Relaxed point defects in YThN2 (R-3m)

Each is one defect in a periodic cell, named by the atoms that it adds and removes. Nearby atoms may have rearranged, and its site needn't be the most stable one. Unless it was free, the lattice is the bulk crystal's, which may come from another functional.

O in place of one N atom (N23OTh12Y12), relaxed in r2SCAN:
48
Lattice="-7.1402 2.0612 -5.8104 -8.9253 -5.153 -11.6208 -10.7103 -6.1836 0" pbc="T T T"
Th -19.619 -7.2 -14.519
Th -14.287 -4.122 -14.545
N -19.639 -9.277 -13.061
N -12.507 -3.092 -13.053
N -17.847 -6.17 -13.021
N -14.27 -6.168 -13.035
Y -17.844 -8.246 -11.622
Y -16.06 -5.178 -11.613
Y -8.92 -5.15 -11.61
Y -12.49 -5.145 -11.617
Y -10.707 -2.062 -11.617
N -17.838 -10.299 -10.207
N -19.632 -7.241 -10.177
N -16.051 -7.193 -10.197
N -12.463 -7.196 -10.194
N -14.288 -4.113 -10.21
N -10.712 -4.117 -10.222
Th -16.061 -9.273 -8.718
Th -17.847 -6.189 -8.712
Th -14.259 -6.176 -8.709
Th -10.704 -6.18 -8.735
Th -12.482 -3.096 -8.71
Th -8.928 -3.098 -8.735
N -16.068 -5.155 -7.25
N -14.28 -8.245 -7.234
N -12.482 -5.157 -7.21
N -10.691 -2.06 -7.225
N -7.146 -2.071 -7.243
O -8.912 -5.146 -7.122
Y -12.491 -7.212 -5.814
Y -14.278 -4.116 -5.812
Y -10.73 -4.106 -5.803
Y -7.107 -4.103 -5.796
Y -8.915 -1.03 -5.806
Y -5.355 -1.028 -5.807
N -14.301 -6.167 -4.366
N -10.697 -6.176 -4.376
N -12.469 -3.09 -4.387
N -8.921 -3.103 -4.4
N -5.366 -3.098 -4.404
N -7.136 -0.004 -4.412
Th -12.498 -5.148 -2.902
Th -8.909 -5.144 -2.906
Th -3.581 -2.068 -2.9
Th -7.137 -2.047 -2.899
N -7.128 -4.115 -1.416
N -1.784 -1.03 -1.445
Y -5.344 -3.086 -0.001
